Relaxed structures from a DFT study of N on O's site in amorphous In-Zn oxide (In:Zn = 1:2)

They can include metastable forms and reference structures, such as a clean host or a free molecule. Learned potentials proposed many of the starting structures, and made any amorphous part.

A periodic cell (In24NO83Zn48, charge +1), relaxed in r2SCAN:
156
Lattice="12.6061 0 0 0 12.6061 0 0 0 12.6061" pbc="T T T"
O 4.743 4.557 0.067
Zn 4.839 8.278 0.22
Zn 4.218 12.537 0.231
O 12.546 8.362 0.299
In 8.069 9.985 0.387
O 9.547 5.071 0.506
O 10.215 10.273 0.504
Zn 1.231 11.929 0.464
Zn 11.708 6.64 0.557
In 11.829 1.563 0.94
Zn 8.099 3.841 0.944
O 12.504 4.915 0.855
O 6.081 9.534 1.038
O 4.233 1.79 1.119
Zn 2.511 2.716 1.165
In 8.624 6.81 1.389
Zn 8.735 0.678 1.506
O 1.215 1.251 1.632
O 1.86 7.127 1.734
O 7.486 2.201 1.781
O 7.151 5.405 1.828
O 0.766 10.688 1.863
O 7.866 11.518 1.931
O 4.804 7.198 2.032
Zn 11.362 10.964 2
O 10.644 0.172 2.11
O 10.633 2.778 2.131
In 5.057 5.06 2.056
Zn 1.407 5.267 2.079
Zn 0.704 8.735 2.063
O 4.114 11.885 2.096
Zn 5.911 11.2 2.167
O 10.608 6.771 2.329
O 2.939 4.187 2.435
In 10.996 4.701 2.537
O 8.214 8.458 2.666
Zn 2.505 11.082 2.764
Zn 4.388 1.093 2.918
Zn 3.169 7.53 3.082
In 6.202 8.373 3.07
Zn 8.721 10.305 3.316
Zn 1.356 1.081 3.581
Zn 10.705 1.462 3.621
O 0.196 4.903 3.646
O 3.033 9.406 3.647
O 10.694 9.994 3.585
Zn 10.983 8.045 3.717
In 6.922 2.436 3.781
O 5.333 3.914 3.767
O 6.044 10.324 3.918
O 0.379 8.242 3.983
O 3.093 1.74 4.264
O 5.692 0.783 4.369
O 8.937 1.581 4.405
O 1.524 11.783 4.408
O 2.821 6.211 4.545
O 12.393 1.703 4.555
In 3.297 3.934 4.612
Zn 0.845 6.466 4.671
O 10.318 4.432 4.846
O 5.407 7.92 5.035
Zn 4.408 9.728 5.021
In 1.414 9.734 5.091
O 8.653 10.744 5.233
Zn 6.442 11.745 5.183
In 12.355 3.705 5.417
Zn 9.127 0.096 5.572
O 7.261 3.235 5.676
O 10.551 7.882 5.651
Zn 9.243 3.101 5.754
Zn 9.689 6.051 5.758
In 10.636 10.115 5.755
Zn 0.207 12.593 5.791
In 3.835 0.655 5.942
O 1.749 3.608 6.091
O 4.681 11.275 6.237
O 7.857 6.4 6.304
In 3.794 6.891 6.265
O 10.921 12.515 6.313
O 4.307 4.636 6.443
In 6.358 4.972 6.395
O 0.157 5.815 6.381
O 2.859 8.902 6.39
Zn 6.689 7.985 6.523
O 12.594 10.321 6.513
O 7.468 12.458 6.726
O 1.89 0.468 6.848
Zn 11.597 7.149 7.192
Zn 8.185 10.735 7.247
In 7.031 1.781 7.391
O 11.948 2.798 7.414
O 4.875 1.627 7.479
O 9.12 2.363 7.54
O 5.486 6.826 7.568
Zn 1.267 2.182 7.655
Zn 10.677 1.189 7.845
In 1.458 5.045 7.842
O 10.18 5.839 7.755
O 10.008 10.241 7.83
O 7.079 9.283 7.936
Zn 4.592 10.417 7.936
O 2.684 6.707 8.133
O 6.524 3.837 8.201
Zn 2.027 8.633 8.181
Zn 8.532 6.643 8.349
In 4.432 3.555 8.475
Zn 10.958 4.176 8.475
O 0.054 8.069 8.548
Zn 2.214 12.174 8.543
In 12.042 10.118 8.61
O 2.382 3.447 8.779
N 7.898 8.425 8.933
O 3.907 9.069 9.13
O 1.462 10.449 9.151
O 4.065 11.781 9.255
O 12.563 4.934 9.421
In 4.511 7.098 9.396
O 1.392 1.059 9.457
O 7.15 1.386 9.544
Zn 9.163 9.706 9.611
O 10.785 0.529 9.719
Zn 5.207 0.659 9.725
In 7.835 3.519 9.737
O 4.532 5.119 9.991
Zn 12.598 6.833 10.039
O 9.857 3.765 10.098
O 7.947 5.794 10.138
Zn 2.535 2.215 10.437
O 4.453 2.337 10.356
O 10.952 9.967 10.393
Zn 12.548 0.875 10.563
Zn 7.39 7.744 10.704
In 3.078 10.368 10.652
Zn 10.137 2.067 10.913
O 8.319 10.953 11.032
Zn 7.598 0.187 11.056
Zn 9.625 5.496 11.179
O 1.616 6.146 11.226
O 11.071 6.798 11.253
O 5.606 7.292 11.29
Zn 3.223 4.951 11.45
Zn 6.077 5.346 11.373
In 0.306 4.342 11.46
In 10.348 11.72 11.49
O 11.929 2.508 11.657
O 7.15 3.638 11.727
O 5.808 0.368 11.809
O 2.117 3.362 11.942
O 2.678 11.996 11.873
Zn 10.856 8.749 11.951
O 9.191 0.856 12.124
O 3.174 8.901 12.089
In 5.495 2.487 12.233
O 12.191 12.467 12.198
O 8.583 8.056 12.25
Zn 1.777 7.653 12.425

A periodic cell (In24NO83Zn48, charge +1), relaxed in HSE06:
156
Lattice="12.6061 0 0 0 12.6061 0 0 0 12.6061" pbc="T T T"
O 4.745 4.567 0.058
Zn 4.851 8.286 0.206
Zn 4.205 12.542 0.23
O 12.549 8.345 0.315
In 8.079 9.988 0.379
Zn 1.214 11.916 0.441
O 9.534 5.079 0.509
O 10.219 10.284 0.493
Zn 11.673 6.635 0.55
In 11.845 1.567 0.949
Zn 8.079 3.844 0.941
O 12.508 4.929 0.857
O 6.099 9.523 1.042
O 4.236 1.798 1.101
Zn 2.516 2.726 1.161
In 8.611 6.803 1.398
Zn 8.742 0.665 1.517
O 1.218 1.265 1.635
O 1.875 7.14 1.744
O 7.526 2.204 1.819
O 7.142 5.406 1.822
O 0.772 10.691 1.857
O 7.88 11.492 1.927
In 5.062 5.057 2.044
O 4.818 7.192 2.043
Zn 11.357 10.972 2.009
O 10.659 0.189 2.111
O 10.676 2.796 2.135
Zn 1.406 5.289 2.091
Zn 0.717 8.738 2.072
O 4.123 11.892 2.095
Zn 5.916 11.179 2.172
O 10.594 6.756 2.335
O 2.935 4.198 2.435
In 11.014 4.708 2.542
O 8.204 8.415 2.709
Zn 2.507 11.088 2.769
Zn 4.388 1.104 2.909
Zn 3.184 7.532 3.09
In 6.202 8.367 3.074
Zn 8.714 10.272 3.329
Zn 1.353 1.096 3.585
Zn 10.706 1.484 3.618
O 3.028 9.412 3.65
O 10.696 9.983 3.585
O 5.322 3.883 3.726
O 0.192 4.919 3.654
Zn 10.989 8.037 3.72
In 6.928 2.433 3.788
O 6.06 10.315 3.925
O 0.386 8.243 3.993
O 3.098 1.741 4.269
O 5.697 0.792 4.351
O 8.947 1.566 4.42
O 1.505 11.776 4.408
O 12.395 1.72 4.561
In 3.311 3.938 4.602
O 2.834 6.216 4.555
Zn 0.86 6.468 4.688
O 10.33 4.423 4.864
O 5.409 7.927 5.039
Zn 4.41 9.727 5.011
In 1.415 9.736 5.089
O 8.684 10.735 5.243
Zn 6.417 11.763 5.182
In 12.362 3.715 5.417
Zn 9.143 0.085 5.592
O 7.255 3.231 5.674
O 10.553 7.87 5.652
Zn 0.207 0 5.78
Zn 9.239 3.087 5.75
Zn 9.692 6.041 5.777
In 10.645 10.092 5.754
In 3.826 0.672 5.943
O 1.755 3.631 6.069
O 4.647 11.291 6.217
O 7.855 6.373 6.325
In 3.805 6.891 6.262
O 10.939 12.513 6.333
O 4.332 4.635 6.423
In 6.371 4.954 6.416
O 0.164 5.815 6.394
O 2.856 8.902 6.383
Zn 6.696 7.96 6.525
O 12.588 10.276 6.509
O 7.463 12.441 6.721
O 1.894 0.477 6.848
Zn 11.6 7.146 7.199
Zn 8.195 10.713 7.232
In 7.036 1.765 7.39
O 11.95 2.816 7.408
O 4.886 1.639 7.451
O 9.107 2.341 7.533
Zn 1.264 2.192 7.64
O 5.477 6.823 7.568
In 1.457 5.046 7.839
O 10.188 5.842 7.77
O 10.026 10.233 7.827
Zn 10.677 1.195 7.852
O 7.13 9.242 7.943
Zn 4.515 10.431 7.914
O 2.688 6.694 8.112
O 6.528 3.824 8.207
Zn 2.016 8.617 8.169
Zn 8.536 6.633 8.371
In 4.44 3.554 8.457
Zn 10.967 4.183 8.494
O 0.056 8.061 8.563
In 12.043 10.1 8.602
Zn 2.187 12.193 8.56
O 2.397 3.452 8.74
N 7.922 8.429 8.931
O 3.882 9.061 9.118
O 1.447 10.456 9.147
O 4.043 11.78 9.253
O 12.582 4.922 9.441
In 4.504 7.1 9.381
O 1.372 1.082 9.459
O 7.145 1.379 9.534
Zn 9.177 9.722 9.616
O 10.775 0.548 9.735
Zn 5.201 0.649 9.732
In 7.823 3.5 9.744
O 4.521 5.124 9.97
O 9.833 3.76 10.098
Zn 12.588 6.82 10.054
O 7.923 5.778 10.15
O 4.445 2.341 10.327
Zn 2.527 2.248 10.407
O 10.969 10 10.389
Zn 12.531 0.898 10.567
In 3.061 10.355 10.637
Zn 7.387 7.75 10.702
Zn 10.141 2.077 10.936
O 8.324 10.958 11.041
Zn 7.592 0.194 11.067
Zn 9.605 5.497 11.187
O 1.609 6.149 11.238
Zn 6.073 5.348 11.344
O 11.047 6.818 11.253
O 5.592 7.301 11.258
Zn 3.224 4.963 11.439
In 0.317 4.346 11.48
In 10.345 11.736 11.492
O 11.928 2.526 11.679
O 7.131 3.612 11.721
O 5.789 0.382 11.792
O 2.121 3.37 11.931
Zn 10.907 8.786 11.945
O 2.68 11.958 11.875
O 9.184 0.852 12.128
O 3.181 8.894 12.065
In 5.459 2.498 12.198
O 12.18 12.484 12.2
O 8.544 8.054 12.279
Zn 1.782 7.656 12.438

A periodic cell (In24NO83Zn48, net moment 1 μB), relaxed in r2SCAN:
156
Lattice="12.6061 0 0 0 12.6061 0 0 0 12.6061" pbc="T T T"
O 4.797 4.533 0.068
Zn 4.877 8.248 0.256
O 12.556 8.351 0.306
Zn 4.239 12.495 0.261
In 8.083 9.975 0.413
O 10.231 10.263 0.522
Zn 1.261 11.876 0.46
O 9.566 5.038 0.575
Zn 11.718 6.634 0.582
O 12.524 4.909 0.872
In 11.863 1.526 0.963
Zn 8.117 3.793 0.963
O 4.239 1.762 1.126
O 6.116 9.501 1.09
Zn 2.526 2.7 1.187
Zn 8.753 0.644 1.54
In 8.635 6.765 1.506
O 1.244 1.225 1.639
O 7.515 2.16 1.818
O 1.885 7.129 1.755
O 7.176 5.337 1.893
O 0.785 10.67 1.875
Zn 11.376 10.94 2.028
O 7.884 11.485 1.963
O 10.665 0.154 2.143
O 10.67 2.758 2.134
In 5.074 5.038 2.065
Zn 1.425 5.273 2.096
O 4.825 7.172 2.061
Zn 0.718 8.72 2.081
O 4.131 11.869 2.126
Zn 5.924 11.165 2.234
O 2.952 4.185 2.43
O 10.642 6.751 2.368
In 11.022 4.678 2.555
O 8.218 8.38 2.817
Zn 2.52 11.075 2.801
Zn 4.421 1.094 2.933
Zn 3.191 7.523 3.121
In 6.197 8.339 3.163
Zn 8.716 10.259 3.356
Zn 1.355 1.068 3.587
Zn 10.718 1.468 3.64
O 10.712 9.963 3.597
O 0.219 4.892 3.665
O 3.04 9.4 3.673
In 6.949 2.445 3.813
O 5.32 3.866 3.756
Zn 11.003 8.027 3.758
O 0.394 8.226 4.002
O 6.051 10.297 3.978
O 3.084 1.751 4.251
O 5.721 0.8 4.356
O 8.973 1.641 4.445
O 1.479 11.778 4.413
O 12.406 1.72 4.561
In 3.313 3.937 4.626
O 2.833 6.182 4.564
Zn 0.869 6.459 4.696
O 10.335 4.442 4.871
O 5.374 7.865 5.081
In 1.412 9.733 5.111
Zn 4.401 9.699 5.106
O 8.709 10.773 5.231
Zn 6.333 11.734 5.272
In 12.376 3.706 5.444
Zn 9.124 0.099 5.544
O 7.279 3.295 5.698
O 10.572 7.877 5.694
Zn 0.189 0.004 5.807
Zn 9.257 3.127 5.815
Zn 9.686 6.061 5.777
In 10.635 10.116 5.778
In 3.775 0.688 5.945
O 1.772 3.601 6.119
O 4.507 11.351 6.179
In 3.816 6.873 6.298
O 10.916 12.553 6.325
O 0.175 5.801 6.402
O 7.876 6.45 6.376
O 2.819 8.839 6.384
O 4.331 4.639 6.463
In 6.382 5.015 6.479
O 12.582 10.313 6.538
Zn 6.707 8.044 6.661
O 7.477 12.533 6.668
O 1.844 0.477 6.868
Zn 11.611 7.122 7.226
Zn 8.139 10.74 7.231
In 7.006 1.801 7.374
O 11.959 2.778 7.434
O 6.563 9.755 7.418
O 4.851 1.655 7.469
O 9.113 2.416 7.625
O 5.519 6.806 7.636
Zn 1.263 2.171 7.707
O 10.208 5.772 7.759
O 9.978 10.31 7.842
Zn 10.655 1.182 7.866
In 1.482 5.039 7.865
Zn 4.863 10.441 7.964
O 6.535 3.817 8.247
O 2.707 6.689 8.166
Zn 2.068 8.636 8.201
Zn 8.581 6.542 8.412
In 4.437 3.552 8.494
Zn 10.987 4.138 8.513
Zn 2.261 12.138 8.521
O 0.061 8.052 8.577
In 12.044 10.101 8.629
O 2.386 3.434 8.814
O 3.91 9.054 9.132
N 8.185 8.224 9.209
O 1.468 10.441 9.161
O 4.11 11.757 9.235
O 12.588 4.923 9.447
O 1.444 1.017 9.488
O 7.159 1.325 9.533
In 4.534 7.11 9.453
Zn 9.128 9.794 9.589
O 10.809 0.518 9.742
Zn 5.222 0.634 9.74
In 7.898 3.418 9.741
O 4.542 5.113 10.011
Zn 0.001 6.821 10.069
O 9.917 3.728 10.151
O 7.943 5.633 10.217
O 4.478 2.317 10.37
O 10.957 9.96 10.406
Zn 2.561 2.195 10.465
Zn 12.584 0.838 10.572
In 3.119 10.341 10.634
Zn 7.489 7.625 10.858
Zn 10.187 2.038 10.968
Zn 7.613 0.179 11.082
O 8.327 10.948 11.066
Zn 9.647 5.427 11.244
Zn 6.129 5.267 11.336
O 1.637 6.135 11.258
O 11.073 6.76 11.28
O 5.665 7.253 11.339
In 0.336 4.328 11.483
Zn 3.253 4.944 11.481
In 10.373 11.698 11.513
O 11.987 2.477 11.683
O 5.818 0.329 11.824
O 7.201 3.519 11.751
O 2.713 11.95 11.88
O 2.15 3.354 11.963
Zn 10.843 8.721 11.959
O 3.222 8.873 12.091
O 9.217 0.828 12.153
O 12.22 12.438 12.214
In 5.51 2.448 12.253
Zn 1.802 7.656 12.444
O 8.643 8.017 12.4

A periodic cell (In24NO83Zn48, net moment 1 μB), relaxed in HSE06:
156
Lattice="12.6061 0 0 0 12.6061 0 0 0 12.6061" pbc="T T T"
O 4.789 4.539 0.065
Zn 4.885 8.256 0.242
O 12.558 8.337 0.32
Zn 4.222 12.5 0.258
In 8.095 9.981 0.405
Zn 1.24 11.832 0.42
O 10.236 10.277 0.508
O 9.554 5.044 0.581
Zn 11.687 6.631 0.578
O 12.529 4.924 0.874
In 11.886 1.527 0.971
Zn 8.093 3.8 0.961
O 4.241 1.767 1.11
O 6.133 9.495 1.085
Zn 2.531 2.709 1.183
In 8.627 6.76 1.521
Zn 8.763 0.635 1.552
O 1.249 1.245 1.652
O 1.899 7.139 1.764
O 7.556 2.168 1.854
O 7.163 5.346 1.881
O 0.788 10.669 1.87
Zn 11.368 10.947 2.038
O 7.897 11.464 1.958
O 10.683 0.17 2.143
O 10.719 2.773 2.134
In 5.074 5.036 2.058
Zn 1.425 5.29 2.11
O 4.834 7.168 2.067
Zn 0.729 8.72 2.091
O 4.138 11.872 2.122
Zn 5.928 11.146 2.235
O 2.95 4.192 2.433
O 10.629 6.737 2.376
In 11.04 4.684 2.559
Zn 2.519 11.081 2.805
Zn 4.42 1.1 2.926
O 8.204 8.342 2.857
Zn 3.203 7.525 3.13
In 6.192 8.333 3.161
Zn 8.706 10.229 3.368
Zn 1.357 1.085 3.597
Zn 10.725 1.493 3.635
O 10.71 9.951 3.596
O 5.315 3.843 3.724
O 0.215 4.905 3.673
O 3.032 9.406 3.675
In 6.956 2.44 3.821
Zn 11.009 8.018 3.762
O 0.398 8.225 4.011
O 6.06 10.284 3.978
O 5.738 0.799 4.326
O 3.097 1.746 4.265
O 1.462 11.769 4.415
O 8.986 1.634 4.454
O 12.411 1.735 4.573
In 3.326 3.937 4.62
O 2.842 6.179 4.569
Zn 0.881 6.457 4.714
O 10.347 4.439 4.887
O 5.362 7.863 5.07
In 1.408 9.732 5.11
Zn 4.398 9.701 5.099
O 8.734 10.774 5.234
Zn 6.319 11.749 5.263
In 12.382 3.716 5.447
Zn 9.144 0.099 5.565
O 7.275 3.295 5.695
O 10.572 7.866 5.695
Zn 0.19 0.015 5.801
Zn 9.254 3.12 5.809
Zn 9.684 6.056 5.797
In 10.635 10.091 5.778
In 3.774 0.691 5.954
O 1.777 3.621 6.099
O 4.501 11.36 6.167
In 3.818 6.868 6.293
O 4.352 4.637 6.446
O 0.18 5.799 6.416
O 7.867 6.436 6.394
O 2.809 8.829 6.369
O 10.933 12.554 6.35
In 6.39 5.003 6.491
O 12.57 10.272 6.534
Zn 6.687 8.037 6.644
O 7.478 12.536 6.659
O 1.854 0.48 6.87
Zn 11.61 7.116 7.233
Zn 8.135 10.732 7.203
O 4.865 1.669 7.441
In 7.017 1.797 7.377
O 11.965 2.797 7.433
O 6.564 9.744 7.417
O 9.105 2.41 7.618
O 5.508 6.801 7.628
Zn 1.263 2.175 7.692
O 10.209 5.777 7.774
O 9.982 10.293 7.835
Zn 10.653 1.195 7.875
In 1.479 5.038 7.865
Zn 4.869 10.44 7.96
O 2.708 6.675 8.146
O 6.538 3.811 8.249
Zn 2.066 8.626 8.187
Zn 8.568 6.533 8.424
In 4.444 3.551 8.475
Zn 10.989 4.145 8.528
Zn 2.249 12.144 8.536
O 0.06 8.044 8.589
In 12.044 10.08 8.619
O 2.4 3.437 8.778
O 3.9 9.041 9.122
N 8.211 8.224 9.237
O 1.459 10.439 9.155
O 4.108 11.747 9.23
In 4.532 7.106 9.434
O 1.431 1.028 9.489
O 7.158 1.328 9.529
O 12.602 4.909 9.467
Zn 9.139 9.816 9.592
Zn 5.221 0.625 9.749
O 10.799 0.538 9.757
In 7.88 3.413 9.753
O 4.53 5.115 9.992
Zn 12.597 6.808 10.081
O 9.89 3.723 10.152
O 7.924 5.621 10.226
O 4.471 2.32 10.342
Zn 2.554 2.223 10.434
O 10.975 9.996 10.4
Zn 12.569 0.86 10.571
In 3.114 10.323 10.613
Zn 7.493 7.619 10.883
Zn 10.19 2.048 10.99
Zn 7.608 0.191 11.096
O 8.33 10.956 11.075
Zn 6.112 5.27 11.322
Zn 9.633 5.425 11.253
O 1.629 6.136 11.269
O 11.053 6.777 11.282
O 5.652 7.258 11.31
In 0.345 4.331 11.502
Zn 3.249 4.953 11.469
In 10.37 11.715 11.513
O 11.987 2.491 11.703
O 7.175 3.502 11.749
O 5.801 0.344 11.811
Zn 10.887 8.756 11.949
O 2.716 11.905 11.877
O 2.151 3.358 11.951
O 3.226 8.866 12.068
O 9.211 0.825 12.159
In 5.473 2.458 12.22
O 12.213 12.454 12.212
O 8.618 8.018 12.439
Zn 1.806 7.656 12.456

A periodic cell (In24NO83Zn48, charge -1), relaxed in r2SCAN:
156
Lattice="12.6061 0 0 0 12.6061 0 0 0 12.6061" pbc="T T T"
O 4.811 4.517 0.047
Zn 4.884 8.24 0.233
O 12.598 8.362 0.336
Zn 4.239 12.486 0.263
In 8.087 9.95 0.426
Zn 1.251 11.837 0.42
O 10.237 10.251 0.52
O 9.586 4.984 0.641
Zn 11.775 6.658 0.63
O 12.551 4.919 0.89
In 11.867 1.501 0.966
Zn 8.1 3.764 0.99
O 4.248 1.758 1.118
O 6.106 9.519 1.06
Zn 2.533 2.7 1.182
Zn 8.752 0.623 1.537
In 8.643 6.754 1.484
O 1.248 1.23 1.635
O 1.961 7.152 1.813
O 7.523 2.133 1.851
O 7.179 5.332 1.877
O 0.766 10.684 1.861
In 5.071 5.03 2.047
O 4.853 7.152 1.965
Zn 11.369 10.923 2.033
O 7.879 11.481 1.958
O 10.662 0.143 2.15
O 10.691 2.745 2.139
Zn 1.447 5.308 2.134
Zn 0.81 8.738 2.126
O 4.124 11.882 2.131
Zn 5.913 11.151 2.237
O 2.956 4.184 2.413
O 10.642 6.758 2.365
In 11.016 4.674 2.553
O 8.224 8.41 2.742
Zn 2.486 11.14 2.806
Zn 4.441 1.106 2.937
In 6.218 8.305 3.139
Zn 3.319 7.514 3.222
Zn 8.692 10.277 3.37
Zn 1.341 1.098 3.586
Zn 10.707 1.465 3.644
O 2.934 9.443 3.634
O 10.691 9.964 3.603
O 5.31 3.821 3.716
O 0.204 4.897 3.665
In 6.942 2.418 3.845
Zn 10.989 8.03 3.762
O 0.362 8.232 4.019
O 6.061 10.267 3.96
O 3.079 1.766 4.235
O 5.709 0.768 4.394
O 1.396 11.804 4.396
O 8.976 1.66 4.469
O 12.393 1.744 4.566
In 3.32 3.946 4.63
O 2.768 6.111 4.594
Zn 0.845 6.473 4.697
O 4.992 7.798 4.745
O 10.332 4.476 4.893
Zn 4.376 9.689 5.042
In 1.386 9.756 5.115
O 8.708 10.805 5.233
Zn 6.308 11.626 5.361
In 12.369 3.724 5.451
Zn 9.106 0.113 5.563
O 7.271 3.321 5.708
O 10.575 7.885 5.711
Zn 0.172 0.034 5.803
Zn 9.252 3.163 5.822
Zn 9.604 6.095 5.796
In 10.617 10.12 5.784
In 3.792 0.715 5.927
O 1.773 3.591 6.126
O 4.382 11.347 6.116
O 7.802 6.565 6.151
In 3.814 6.889 6.279
O 10.909 12.561 6.334
O 0.177 5.789 6.411
O 2.765 8.827 6.383
O 4.372 4.648 6.462
In 6.425 5.1 6.481
O 12.561 10.308 6.554
O 7.472 12.552 6.694
O 1.847 0.487 6.851
O 6.449 9.877 7.07
Zn 11.625 7.122 7.202
Zn 7.039 8.056 7.334
Zn 8.122 10.739 7.256
In 7.019 1.833 7.372
O 11.971 2.767 7.439
O 4.862 1.661 7.476
O 9.127 2.439 7.633
O 5.501 6.872 7.598
Zn 1.28 2.175 7.693
O 10.23 5.735 7.761
O 9.955 10.304 7.849
Zn 10.65 1.183 7.869
In 1.495 5.036 7.863
Zn 4.813 10.432 7.892
O 6.564 3.858 8.249
O 2.713 6.685 8.174
Zn 2.053 8.628 8.197
In 4.46 3.576 8.472
Zn 11.014 4.101 8.533
Zn 2.247 12.132 8.493
O 0.051 8.036 8.589
In 12.026 10.088 8.633
Zn 8.942 6.627 8.748
O 2.408 3.435 8.806
N 8.022 8.228 9.058
O 3.913 9.061 9.104
O 1.455 10.441 9.159
O 4.104 11.757 9.196
In 4.539 7.114 9.446
O 1.442 1.014 9.479
O 7.165 1.335 9.533
O 0.002 4.912 9.463
Zn 9.096 9.678 9.585
O 10.809 0.507 9.741
Zn 5.22 0.639 9.691
In 7.907 3.433 9.756
O 4.565 5.116 10.003
Zn 0.036 6.812 10.09
O 9.937 3.71 10.169
O 4.485 2.318 10.344
O 7.998 5.614 10.336
Zn 2.569 2.195 10.442
O 10.938 9.916 10.404
Zn 12.584 0.837 10.567
In 3.13 10.346 10.607
Zn 7.507 7.657 10.807
Zn 10.184 2.014 10.982
Zn 7.6 0.148 11.066
O 8.322 10.916 11.064
Zn 9.699 5.368 11.334
O 1.655 6.137 11.282
O 11.11 6.727 11.317
O 5.675 7.258 11.313
Zn 6.154 5.282 11.357
In 0.347 4.325 11.505
Zn 3.269 4.939 11.465
In 10.358 11.668 11.489
O 11.989 2.47 11.693
O 5.802 0.312 11.797
O 7.216 3.482 11.77
O 2.163 3.347 11.949
O 2.717 11.946 11.866
Zn 10.866 8.706 11.981
O 9.208 0.8 12.148
O 3.233 8.871 12.053
In 5.503 2.433 12.224
O 12.208 12.423 12.196
O 8.658 8.003 12.375
Zn 1.843 7.648 12.491

A periodic cell (In24NO83Zn48, charge -1), relaxed in HSE06:
156
Lattice="12.6061 0 0 0 12.6061 0 0 0 12.6061" pbc="T T T"
O 4.81 4.519 0.044
Zn 4.893 8.24 0.22
O 0.002 8.368 0.334
Zn 1.189 11.606 0.283
Zn 4.188 12.503 0.257
In 8.094 9.96 0.411
O 10.238 10.264 0.501
Zn 11.763 6.669 0.62
O 9.579 4.985 0.656
O 12.564 4.943 0.884
In 11.924 1.483 0.987
Zn 8.076 3.768 0.988
O 4.249 1.767 1.102
O 6.123 9.511 1.052
Zn 2.544 2.73 1.188
Zn 8.764 0.618 1.547
In 8.639 6.751 1.497
O 1.257 1.325 1.699
O 1.969 7.162 1.818
O 7.56 2.14 1.888
O 7.167 5.345 1.854
O 0.755 10.672 1.858
O 7.891 11.46 1.949
In 5.076 5.033 2.04
O 4.857 7.151 1.964
Zn 11.345 10.93 2.047
O 10.681 0.159 2.15
O 10.744 2.755 2.125
Zn 0.815 8.728 2.143
O 4.122 11.889 2.122
Zn 1.451 5.323 2.152
Zn 5.911 11.139 2.224
O 2.973 4.212 2.422
O 10.638 6.748 2.36
In 11.039 4.676 2.527
O 8.21 8.364 2.788
Zn 2.467 11.167 2.805
Zn 4.433 1.111 2.93
In 6.209 8.305 3.128
Zn 3.325 7.524 3.228
Zn 8.671 10.246 3.381
Zn 1.342 1.147 3.625
Zn 10.711 1.502 3.634
O 2.918 9.462 3.628
O 10.682 9.946 3.603
O 5.317 3.817 3.697
O 0.193 4.913 3.669
Zn 10.992 8.017 3.764
In 6.946 2.415 3.856
O 6.073 10.264 3.949
O 0.363 8.23 4.032
O 3.101 1.777 4.262
O 5.721 0.772 4.368
O 1.375 11.806 4.397
O 8.988 1.656 4.478
O 12.382 1.764 4.597
In 3.341 3.956 4.631
O 2.778 6.114 4.603
Zn 0.857 6.471 4.715
O 4.979 7.809 4.727
O 10.341 4.466 4.918
Zn 4.372 9.702 5.016
In 1.381 9.763 5.108
O 8.733 10.81 5.234
Zn 6.303 11.649 5.341
In 12.366 3.741 5.456
Zn 9.136 0.116 5.582
O 7.263 3.31 5.714
O 10.575 7.87 5.711
Zn 0.166 0.046 5.803
Zn 9.246 3.151 5.826
Zn 9.609 6.082 5.82
In 10.612 10.085 5.782
In 3.795 0.72 5.938
O 1.772 3.613 6.107
O 4.388 11.36 6.097
O 7.808 6.532 6.201
In 3.822 6.898 6.269
O 0.182 5.789 6.426
O 2.755 8.826 6.365
O 10.923 12.564 6.375
O 4.39 4.648 6.453
In 6.431 5.084 6.498
O 12.545 10.27 6.545
O 7.476 12.559 6.68
O 1.858 0.491 6.853
O 6.455 9.872 7.073
Zn 11.625 7.116 7.212
Zn 8.123 10.744 7.228
In 7.026 1.827 7.378
O 11.976 2.789 7.447
Zn 7.035 8.053 7.362
O 4.875 1.67 7.457
O 9.116 2.438 7.644
O 5.49 6.87 7.587
Zn 1.279 2.181 7.675
O 10.241 5.745 7.788
O 9.958 10.284 7.839
Zn 10.65 1.201 7.888
In 1.498 5.035 7.858
Zn 4.817 10.433 7.873
O 2.715 6.674 8.149
Zn 2.048 8.617 8.177
O 6.567 3.851 8.26
In 4.469 3.573 8.457
Zn 2.234 12.141 8.51
Zn 11.022 4.112 8.557
O 0.051 8.029 8.602
In 12.026 10.07 8.619
O 2.422 3.438 8.769
Zn 8.919 6.605 8.765
N 8.028 8.224 9.077
O 3.912 9.042 9.079
O 1.448 10.436 9.15
O 4.104 11.746 9.184
In 4.538 7.103 9.423
O 1.432 1.026 9.484
O 7.161 1.331 9.53
O 0.023 4.9 9.486
Zn 9.104 9.678 9.58
Zn 5.216 0.631 9.698
O 10.8 0.529 9.765
In 7.903 3.418 9.763
O 4.555 5.115 9.984
Zn 0.03 6.798 10.104
O 9.921 3.705 10.183
O 4.477 2.319 10.322
O 7.986 5.598 10.349
Zn 2.562 2.227 10.413
O 10.951 9.949 10.391
Zn 12.572 0.858 10.571
In 3.149 10.316 10.568
Zn 7.501 7.654 10.822
Zn 10.192 2.026 11.025
Zn 7.583 0.154 11.083
O 8.32 10.921 11.067
Zn 6.143 5.279 11.343
O 1.652 6.14 11.291
O 11.09 6.747 11.319
O 5.656 7.255 11.285
Zn 9.687 5.365 11.352
In 0.36 4.322 11.524
Zn 3.271 4.949 11.456
In 10.345 11.686 11.48
O 11.999 2.473 11.723
O 5.769 0.318 11.784
O 7.198 3.457 11.764
O 2.705 11.873 11.849
O 2.17 3.356 11.938
Zn 10.899 8.738 11.966
O 3.239 8.87 12.031
O 9.193 0.793 12.152
In 5.474 2.438 12.196
O 12.204 12.416 12.191
O 8.629 8.004 12.407
Zn 1.852 7.65 12.498
